Relaxed structures from a DFT study of an O vacancy in a stack of monoclinic HfO2(001) between TiN(111) electrodes

They can include metastable forms and reference structures, such as a clean host or a free molecule. Learned potentials proposed many of the starting structures, and made any amorphous part.

A periodic cell (Hf72N60O143Ti80, net moment 0.9 μB), relaxed in HSE06:
355
Lattice="15.3412 0 0 0 10.3626 0 -0.6477 1.15 25.4566" pbc="T T T"
Ti 6.417 5.384 0.045
Ti 4.814 7.985 0.042
Ti 14.062 7.984 0.015
Ti 0.26 0.227 0.13
Ti 6.426 0.178 0.118
Ti 1.709 2.722 0.136
Ti 4.85 2.704 0.107
Ti 7.946 2.767 0.124
Ti 14.079 2.779 0.057
Ti 9.386 5.336 0.144
Ti 0.216 5.414 0.118
Ti 7.857 7.964 0.109
Ti 9.39 0.103 0.169
Ti 1.723 7.942 0.161
N 11.013 1.023 1.147
N 4.832 6.196 1.149
N 11.002 6.198 1.124
N 12.511 8.832 1.141
N 1.835 1.013 1.169
N 4.823 1.017 1.186
N 7.913 1.023 1.247
N 14.058 1.052 1.173
N 0.245 3.621 1.189
N 3.315 3.593 1.151
N 6.386 3.638 1.157
N 9.484 3.603 1.187
N 12.527 3.658 1.158
N 1.808 6.193 1.151
N 7.911 6.212 1.196
N 14.014 6.242 1.178
N 0.209 8.805 1.185
N 3.298 8.784 1.186
N 6.384 8.772 1.202
N 9.453 8.758 1.197
Ti 12.54 1.883 2.289
Ti 1.823 4.491 2.315
Ti 4.817 4.457 2.304
Ti 11.019 4.48 2.326
Ti 14.034 4.487 2.331
Ti 3.316 7.041 2.317
Ti 9.441 7.079 2.33
Ti 12.501 7.055 2.268
Ti 4.843 9.649 2.323
Ti 1.794 9.659 2.333
Ti 11.008 9.663 2.345
Ti 14.034 9.668 2.33
Ti 3.296 1.842 2.35
Ti 0.261 1.881 2.41
Ti 6.424 1.895 2.385
Ti 9.424 1.916 2.352
Ti 7.886 4.497 2.382
Ti 6.4 7.032 2.363
Ti 0.224 7.083 2.401
Ti 7.92 9.659 2.415
N 9.468 0.163 3.609
N 12.51 0.179 3.57
N 1.78 2.739 3.606
N 4.839 2.742 3.584
N 7.922 2.762 3.619
N 11.002 2.765 3.583
N 14.036 2.766 3.577
N 0.244 5.334 3.579
N 3.307 5.33 3.584
N 6.372 5.338 3.589
N 9.457 5.342 3.602
N 12.511 5.363 3.564
N 1.775 7.917 3.604
N 4.84 7.911 3.583
N 7.922 7.922 3.61
N 10.995 7.936 3.58
N 14.03 7.948 3.572
N 0.238 10.511 3.592
N 3.303 10.509 3.597
N 6.374 10.522 3.602
Ti 4.866 0.967 4.817
Ti 7.927 1.066 4.835
Ti 10.987 1.054 4.84
Ti 14.026 1.06 4.835
Ti 3.284 3.584 4.823
Ti 6.359 3.616 4.83
Ti 12.533 3.595 4.834
Ti 0.268 3.665 4.796
Ti 1.752 6.139 4.836
Ti 4.852 6.145 4.8
Ti 10.986 6.233 4.84
Ti 14.032 6.241 4.824
Ti 7.936 6.255 4.84
Ti 0.271 8.844 4.807
Ti 3.284 8.764 4.831
Ti 6.356 8.796 4.829
Ti 12.543 8.775 4.827
Ti 1.746 0.956 4.855
Ti 9.432 3.608 4.859
Ti 9.437 8.783 4.869
N 0.249 1.849 6.017
N 3.316 1.855 6.022
N 6.373 1.859 5.995
N 9.49 1.896 5.989
N 12.454 1.937 6.031
N 1.798 4.438 6.011
N 4.804 4.489 5.976
N 7.886 4.464 6.03
N 10.992 4.499 6.012
N 14.065 4.476 5.982
N 0.251 7.03 6.016
N 3.319 7.039 6.018
N 6.369 7.034 5.995
N 9.498 7.075 5.996
N 12.458 7.115 6.027
N 1.804 9.62 6.018
N 7.891 9.645 6.03
N 4.802 9.665 5.976
N 10.993 9.68 6.008
N 14.065 9.655 5.986
Ti 4.907 2.796 7.047
Ti 4.918 7.975 7.049
Ti 1.746 2.744 7.111
Ti 14.055 2.704 7.077
Ti 0.252 5.209 7.128
Ti 3.331 5.305 7.137
Ti 6.374 5.264 7.106
Ti 9.418 5.395 7.089
Ti 12.622 5.382 7.056
Ti 1.748 7.922 7.111
Ti 14.05 7.883 7.075
Ti 0.253 10.387 7.135
Ti 6.373 10.445 7.096
Ti 3.338 10.485 7.138
Ti 9.422 10.579 7.091
Ti 12.62 10.563 7.059
Ti 7.919 2.654 7.155
Ti 10.98 2.844 7.225
Ti 7.919 7.835 7.154
Ti 10.984 8.028 7.223
O 13.946 1.075 8.409
O 3.319 3.415 8.366
O 13.949 6.261 8.407
O 3.338 8.594 8.373
O 6.266 8.709 8.427
O 7.904 0.879 8.529
O 0.418 3.531 8.543
O 6.226 3.49 8.454
O 7.887 6.084 8.523
O 0.418 8.717 8.541
O 11.179 2.874 9.239
O 11.19 8.045 9.241
Hf 4.348 1.818 9.649
Hf 4.245 6.93 9.625
Hf 9.528 7.017 9.647
Hf 9.527 1.84 9.652
Hf 15.012 2.054 9.846
Hf 2.183 4.518 9.79
Hf 15.021 7.24 9.842
Hf 2.202 9.723 9.794
Hf 12.228 4.438 9.857
Hf 7.272 4.49 9.907
Hf 12.228 9.614 9.859
Hf 7.31 9.67 9.905
O 5.595 5.616 10.318
O 5.622 10.805 10.295
O 10.677 5.563 10.43
O 10.69 10.758 10.433
O 0.593 5.582 10.451
O 0.608 10.77 10.453
O 13.783 3.399 10.819
O 13.792 8.581 10.815
O 8.644 3.29 10.929
O 8.753 8.488 10.918
O 3.563 3.322 10.963
O 3.556 8.491 10.958
O 3.214 0.725 11.159
O 8.313 0.734 11.218
O 13.539 0.831 11.191
O 3.186 5.893 11.176
O 8.309 5.923 11.211
O 13.527 6.009 11.193
O 1.01 3.201 11.37
O 1.01 8.385 11.37
O 6.33 8.706 11.574
O 11.445 3.588 11.797
O 11.474 8.786 11.809
Hf 4.757 4.758 12.117
Hf 14.936 4.767 12.119
Hf 4.753 9.938 12.112
Hf 14.94 9.945 12.118
Hf 9.848 4.796 12.205
Hf 9.855 9.972 12.205
Hf 2.444 2.193 12.531
Hf 7.563 2.232 12.532
Hf 2.442 7.376 12.538
Hf 12.686 2.205 12.552
Hf 7.583 7.391 12.555
Hf 12.689 7.384 12.556
O 5.96 1.018 12.909
O 5.973 6.165 12.938
O 0.904 0.885 12.994
O 11.073 1.028 12.977
O 0.897 6.071 12.997
O 11.068 6.208 12.976
O 4.032 3.305 13.501
O 9.137 3.292 13.543
O 14.269 3.267 13.479
O 14.271 8.448 13.484
O 4.031 8.488 13.51
O 9.145 8.473 13.557
O 3.604 0.668 13.773
O 8.706 0.657 13.811
O 8.709 5.846 13.816
O 13.84 5.801 13.81
O 3.6 5.856 13.788
O 13.844 10.982 13.808
O 1.625 3.028 14.258
O 6.742 3.021 14.286
O 1.621 8.21 14.264
O 6.759 8.178 14.328
O 11.953 2.9 14.451
O 11.957 8.074 14.458
Hf 5.139 1.775 14.746
Hf 0.027 1.746 14.755
Hf 10.262 1.761 14.789
Hf 0.023 6.93 14.76
Hf 10.268 6.945 14.801
Hf 5.143 6.952 14.759
Hf 2.903 4.375 15.17
Hf 8.019 4.366 15.189
Hf 13.146 4.351 15.212
Hf 8.024 9.546 15.199
Hf 13.149 9.533 15.213
Hf 2.905 9.553 15.174
O 11.465 5.481 15.549
O 11.466 10.661 15.542
O 1.291 5.584 15.588
O 6.387 5.566 15.574
O 6.383 10.743 15.556
O 1.29 10.757 15.585
O 14.712 3.245 16.138
O 4.461 3.256 16.124
O 4.463 8.435 16.133
O 9.582 3.259 16.162
O 9.591 8.435 16.178
O 14.715 8.427 16.15
O 4.028 5.898 16.428
O 9.13 5.905 16.427
O 14.261 5.908 16.437
O 4.025 11.081 16.408
O 9.131 11.085 16.41
O 14.264 11.084 16.431
O 2.114 3.612 16.977
O 7.202 3.582 16.969
O 2.118 8.791 16.99
O 7.22 8.777 17.001
O 12.402 3.682 17.096
O 12.403 8.863 17.099
Hf 0.483 4.813 17.409
Hf 5.581 4.79 17.396
Hf 10.699 4.798 17.406
Hf 0.48 9.987 17.413
Hf 5.576 9.97 17.39
Hf 10.695 9.972 17.396
Hf 3.337 2.206 17.811
Hf 8.458 2.205 17.814
Hf 13.604 2.208 17.838
Hf 3.339 7.385 17.828
Hf 8.468 7.384 17.838
Hf 13.598 7.393 17.855
O 11.893 1.094 18.125
O 11.888 6.289 18.139
O 1.697 1.038 18.191
O 6.831 0.981 18.224
O 1.704 6.211 18.212
O 6.837 6.163 18.236
O -0.187 3.335 18.775
O 4.897 3.318 18.763
O 10.01 3.308 18.773
O -0.186 8.516 18.802
O 4.899 8.501 18.769
O 10.017 8.501 18.798
O 9.57 5.841 19.039
O 4.465 11.043 19.044
O 9.554 11.013 19.005
O 4.471 5.861 19.075
O 14.702 5.864 19.069
O 14.698 11.035 19.071
O 2.548 2.96 19.63
O 7.634 2.98 19.597
O 7.654 8.142 19.646
O 12.866 2.857 19.727
O 2.548 8.132 19.655
O 12.854 8.056 19.755
Hf 11.161 1.731 19.994
Hf 6.032 1.758 20.029
Hf 6.049 6.927 20.048
Hf 11.155 6.926 20.029
Hf 0.9 1.789 20.069
Hf 0.889 6.977 20.082
Hf 3.735 4.382 20.441
Hf 8.914 4.356 20.445
Hf 3.741 9.572 20.431
Hf 8.907 9.578 20.441
Hf 14.031 4.379 20.458
Hf 14.031 9.568 20.493
O 12.352 5.498 20.723
O 12.349 10.661 20.744
O 2.12 5.576 20.839
O 2.126 10.745 20.812
O 7.294 5.577 20.966
O 7.269 10.751 20.959
O 10.549 3.294 21.329
O 0.214 3.239 21.426
O 5.295 3.221 21.385
O 5.326 8.411 21.384
O 10.483 8.465 21.397
O 0.194 8.406 21.483
O 9.963 11.068 21.559
O 4.929 5.833 21.74
O -0.257 5.869 21.738
O 9.968 5.882 21.655
O 4.905 11.046 21.68
O -0.255 11.052 21.721
O 8.102 3.459 22.166
O 2.933 3.651 22.233
O 8.04 8.689 22.28
O 2.995 8.87 22.271
O 13.261 3.812 22.353
O 13.265 9.046 22.468
Hf 6.444 4.577 22.63
Hf 6.377 9.829 22.642
Hf 1.295 4.77 22.724
Hf 11.543 4.776 22.707
Hf 11.462 9.94 22.718
Hf 1.326 9.944 22.763
Hf 14.034 2.035 22.902
Hf 14.059 7.263 22.947
Hf 4.022 2.14 22.978
Hf 9.687 2.305 22.966
Hf 4.113 7.33 22.956
Hf 9.467 7.461 22.96
O 12.099 1.474 23.152
O 12.132 6.638 23.204
O 2.49 6.278 23.349
O 2.255 1.254 23.356
O 5.642 3.132 24.094
O 5.707 8.33 24.107
O -0.155 3.063 24.238
O 7.294 5.604 24.202
O 4.469 10.841 24.326
O 7.214 10.773 24.258
O 10.096 10.952 24.263
O 8.699 2.963 24.554
Ti 11.915 1.305 25.288
Ti 11.915 6.498 25.307
Ti 2.647 1.2 25.385
Ti 10.385 3.901 25.432
Ti 2.636 6.429 25.351
Ti 10.333 9.122 25.423

A periodic cell (Hf72N60O143Ti80, net moment 1.6 μB), relaxed in HSE06:
355
Lattice="15.3412 0 0 0 10.3626 0 -0.6477 1.15 25.4566" pbc="T T T"
Ti 6.418 5.383 0.043
Ti 4.812 7.987 0.04
Ti 14.061 7.983 0.013
Ti 0.258 0.226 0.13
Ti 6.427 0.179 0.114
Ti 1.709 2.721 0.134
Ti 4.848 2.703 0.106
Ti 7.946 2.765 0.123
Ti 14.079 2.778 0.057
Ti 9.384 5.335 0.142
Ti 0.216 5.414 0.118
Ti 7.856 7.963 0.107
Ti 9.387 0.103 0.167
Ti 1.722 7.942 0.161
N 11.012 1.021 1.146
N 3.314 3.592 1.15
N 4.832 6.195 1.147
N 11.001 6.197 1.122
N 12.511 8.831 1.14
N 1.834 1.012 1.168
N 4.822 1.017 1.185
N 7.912 1.022 1.246
N 14.057 1.052 1.172
N 0.244 3.62 1.187
N 6.385 3.637 1.155
N 9.483 3.602 1.185
N 12.528 3.657 1.156
N 1.807 6.193 1.15
N 7.91 6.212 1.194
N 14.013 6.242 1.177
N 0.208 8.804 1.184
N 3.297 8.784 1.185
N 6.383 8.771 1.2
N 9.453 8.757 1.195
Ti 3.295 1.841 2.349
Ti 9.423 1.915 2.35
Ti 12.54 1.882 2.287
Ti 1.823 4.49 2.313
Ti 4.816 4.455 2.303
Ti 11.019 4.477 2.324
Ti 14.033 4.486 2.33
Ti 3.314 7.041 2.316
Ti 9.439 7.077 2.328
Ti 12.501 7.054 2.267
Ti 4.842 9.648 2.321
Ti 1.793 9.658 2.332
Ti 11.008 9.661 2.345
Ti 14.033 9.668 2.328
Ti 0.26 1.88 2.409
Ti 6.424 1.894 2.384
Ti 7.886 4.498 2.38
Ti 6.4 7.03 2.361
Ti 0.222 7.083 2.402
Ti 7.921 9.66 2.413
N 9.468 0.162 3.607
N 12.509 0.178 3.569
N 1.78 2.738 3.605
N 4.838 2.742 3.582
N 7.922 2.762 3.618
N 11.002 2.765 3.581
N 14.036 2.766 3.576
N 0.243 5.333 3.578
N 3.306 5.33 3.582
N 6.372 5.337 3.587
N 9.457 5.341 3.6
N 12.51 5.363 3.563
N 1.775 7.916 3.603
N 4.84 7.911 3.582
N 7.921 7.921 3.608
N 10.994 7.936 3.578
N 14.029 7.948 3.571
N 0.237 10.511 3.591
N 3.303 10.509 3.595
N 6.374 10.521 3.6
Ti 4.866 0.966 4.815
Ti 7.926 1.065 4.833
Ti 10.987 1.054 4.837
Ti 14.025 1.06 4.834
Ti 3.284 3.583 4.822
Ti 6.359 3.615 4.829
Ti 12.533 3.595 4.832
Ti 0.267 3.666 4.796
Ti 1.753 6.138 4.835
Ti 4.852 6.145 4.798
Ti 10.985 6.232 4.838
Ti 14.031 6.24 4.824
Ti 7.936 6.254 4.839
Ti 0.27 8.844 4.807
Ti 3.283 8.763 4.83
Ti 6.357 8.796 4.828
Ti 12.543 8.774 4.825
Ti 1.746 0.956 4.854
Ti 9.431 3.608 4.857
Ti 9.437 8.783 4.867
N 0.249 1.849 6.016
N 3.315 1.854 6.02
N 6.373 1.858 5.994
N 9.489 1.896 5.987
N 12.453 1.936 6.029
N 1.798 4.438 6.01
N 4.804 4.489 5.974
N 7.885 4.464 6.028
N 10.991 4.499 6.01
N 14.064 4.475 5.981
N 0.252 7.029 6.015
N 3.319 7.039 6.016
N 6.369 7.034 5.993
N 9.497 7.074 5.994
N 12.457 7.114 6.026
N 1.803 9.62 6.016
N 7.89 9.644 6.029
N 4.803 9.665 5.974
N 10.993 9.68 6.007
N 14.065 9.655 5.985
Ti 4.906 2.796 7.045
Ti 4.917 7.975 7.047
Ti 1.746 2.744 7.109
Ti 14.054 2.704 7.075
Ti 0.252 5.209 7.127
Ti 3.331 5.305 7.136
Ti 6.375 5.264 7.104
Ti 9.417 5.394 7.087
Ti 12.621 5.381 7.054
Ti 1.748 7.921 7.11
Ti 14.049 7.883 7.074
Ti 0.253 10.387 7.133
Ti 6.373 10.445 7.094
Ti 3.338 10.484 7.136
Ti 9.421 10.579 7.09
Ti 12.619 10.562 7.057
Ti 7.919 2.654 7.155
Ti 10.979 2.844 7.223
Ti 7.918 7.835 7.153
Ti 10.983 8.027 7.221
O 13.945 1.075 8.408
O 3.319 3.415 8.365
O 13.948 6.26 8.406
O 3.338 8.593 8.371
O 6.266 8.708 8.426
O 7.904 0.879 8.528
O 0.418 3.53 8.541
O 6.226 3.49 8.451
O 7.886 6.084 8.521
O 0.42 8.716 8.54
O 11.179 2.874 9.238
O 11.19 8.045 9.239
Hf 4.348 1.817 9.648
Hf 4.245 6.93 9.623
Hf 9.527 7.016 9.645
Hf 9.527 1.839 9.65
Hf 15.012 2.054 9.844
Hf 2.183 4.518 9.789
Hf 15.021 7.24 9.84
Hf 2.202 9.722 9.793
Hf 12.228 4.437 9.856
Hf 7.272 4.489 9.905
Hf 12.228 9.614 9.857
Hf 7.31 9.67 9.903
O 5.596 5.615 10.316
O 5.622 10.805 10.293
O 0.593 5.582 10.45
O 10.678 5.563 10.429
O 10.691 10.758 10.432
O 0.608 10.77 10.452
O 13.783 3.399 10.818
O 13.792 8.581 10.814
O 8.644 3.29 10.928
O 8.753 8.487 10.916
O 3.563 3.322 10.961
O 3.555 8.491 10.957
O 3.214 0.725 11.158
O 8.313 0.733 11.216
O 13.539 0.831 11.19
O 3.187 5.893 11.174
O 8.309 5.922 11.209
O 13.527 6.009 11.191
O 1.01 3.2 11.368
O 1.01 8.384 11.369
O 6.33 8.705 11.572
O 11.445 3.588 11.796
O 11.474 8.785 11.808
Hf 4.757 4.758 12.116
Hf 14.937 4.767 12.117
Hf 4.753 9.938 12.111
Hf 14.94 9.945 12.116
Hf 9.849 4.796 12.203
Hf 9.856 9.971 12.204
Hf 2.444 2.192 12.529
Hf 7.564 2.231 12.53
Hf 2.442 7.375 12.536
Hf 12.686 2.204 12.551
Hf 7.583 7.391 12.554
Hf 12.689 7.384 12.555
O 5.96 1.018 12.908
O 5.973 6.165 12.937
O 0.904 0.885 12.992
O 11.073 1.028 12.976
O 0.897 6.07 12.995
O 11.068 6.207 12.975
O 4.032 3.304 13.5
O 9.137 3.291 13.541
O 14.27 3.266 13.477
O 14.271 8.448 13.482
O 4.031 8.488 13.509
O 9.146 8.473 13.556
O 3.604 0.667 13.772
O 8.707 0.656 13.809
O 8.71 5.845 13.814
O 13.84 5.8 13.809
O 3.6 5.855 13.786
O 13.844 10.981 13.806
O 1.626 3.027 14.256
O 6.742 3.021 14.285
O 1.622 8.209 14.262
O 6.759 8.178 14.326
O 11.953 2.899 14.45
O 11.957 8.074 14.457
Hf 5.139 1.774 14.744
Hf 0.028 1.745 14.754
Hf 10.262 1.761 14.788
Hf 0.024 6.929 14.759
Hf 10.268 6.944 14.8
Hf 5.143 6.951 14.758
Hf 2.903 4.374 15.169
Hf 8.019 4.366 15.188
Hf 13.146 4.35 15.211
Hf 8.024 9.546 15.198
Hf 13.149 9.533 15.212
Hf 2.905 9.553 15.172
O 11.465 5.481 15.547
O 11.466 10.66 15.54
O 1.291 5.583 15.587
O 6.387 5.565 15.572
O 6.383 10.743 15.554
O 1.29 10.757 15.584
O 14.713 3.244 16.136
O 4.461 3.255 16.123
O 4.463 8.435 16.131
O 14.715 8.427 16.149
O 9.582 3.259 16.16
O 9.591 8.435 16.177
O 4.029 5.898 16.426
O 9.13 5.904 16.426
O 14.261 5.908 16.436
O 4.025 11.081 16.406
O 9.131 11.085 16.409
O 14.264 11.084 16.43
O 2.114 3.612 16.976
O 7.202 3.581 16.967
O 2.119 8.791 16.988
O 7.22 8.777 17
O 12.402 3.682 17.095
O 12.404 8.863 17.097
Hf 0.483 4.813 17.408
Hf 5.581 4.789 17.394
Hf 10.699 4.798 17.405
Hf 0.48 9.987 17.411
Hf 5.576 9.969 17.388
Hf 10.695 9.972 17.395
Hf 3.337 2.205 17.809
Hf 8.458 2.204 17.813
Hf 13.604 2.208 17.836
Hf 3.339 7.384 17.826
Hf 8.469 7.384 17.837
Hf 13.598 7.393 17.853
O 11.893 1.094 18.123
O 11.887 6.289 18.137
O 1.697 1.037 18.19
O 6.832 0.981 18.222
O 1.704 6.21 18.21
O 6.837 6.163 18.235
O -0.187 3.335 18.773
O 4.897 3.317 18.762
O 10.01 3.307 18.771
O -0.186 8.515 18.801
O 4.899 8.5 18.767
O 10.017 8.5 18.797
O 9.571 5.841 19.037
O 4.465 11.042 19.042
O 9.554 11.012 19.003
O 4.471 5.861 19.073
O 14.702 5.864 19.067
O 14.699 11.034 19.069
O 2.548 2.959 19.629
O 7.634 2.979 19.596
O 7.654 8.142 19.644
O 12.867 2.856 19.726
O 2.548 8.131 19.653
O 12.854 8.055 19.754
Hf 11.161 1.73 19.993
Hf 6.032 1.757 20.027
Hf 6.049 6.926 20.046
Hf 11.155 6.925 20.028
Hf 0.9 1.788 20.067
Hf 0.889 6.976 20.081
Hf 3.735 4.382 20.439
Hf 8.915 4.355 20.444
Hf 3.741 9.572 20.43
Hf 8.907 9.578 20.439
Hf 14.032 4.378 20.457
Hf 14.031 9.568 20.492
O 12.352 5.497 20.721
O 12.349 10.66 20.742
O 2.121 5.576 20.838
O 2.127 10.745 20.81
O 7.294 5.576 20.965
O 7.269 10.75 20.958
O 10.55 3.293 21.327
O 0.214 3.239 21.424
O 5.295 3.22 21.384
O 5.326 8.411 21.382
O 10.483 8.464 21.396
O 0.194 8.406 21.482
O 9.963 11.067 21.557
O 4.93 5.832 21.738
O -0.257 5.869 21.736
O 9.969 5.882 21.654
O 4.905 11.045 21.679
O -0.255 11.051 21.72
O 8.103 3.458 22.164
O 2.934 3.651 22.232
O 8.04 8.688 22.278
O 2.996 8.869 22.269
O 13.261 3.811 22.352
O 13.265 9.045 22.467
Hf 6.445 4.575 22.628
Hf 6.377 9.828 22.64
Hf 1.295 4.77 22.722
Hf 11.543 4.776 22.705
Hf 11.462 9.939 22.717
Hf 1.327 9.943 22.762
Hf 14.034 2.034 22.9
Hf 14.061 7.263 22.946
Hf 4.021 2.139 22.976
Hf 9.689 2.304 22.965
Hf 4.114 7.329 22.954
Hf 9.466 7.46 22.959
O 12.098 1.473 23.15
O 12.135 6.637 23.202
O 2.491 6.278 23.347
O 2.254 1.254 23.354
O 5.641 3.131 24.093
O 5.706 8.329 24.106
O -0.156 3.062 24.238
O 7.295 5.604 24.201
O 4.468 10.84 24.324
O 7.214 10.772 24.256
O 10.096 10.951 24.262
O 8.698 2.963 24.552
Ti 11.912 1.305 25.286
Ti 2.636 6.429 25.349
Ti 11.916 6.498 25.305
Ti 2.646 1.199 25.384
Ti 10.387 3.9 25.429
Ti 10.333 9.122 25.422
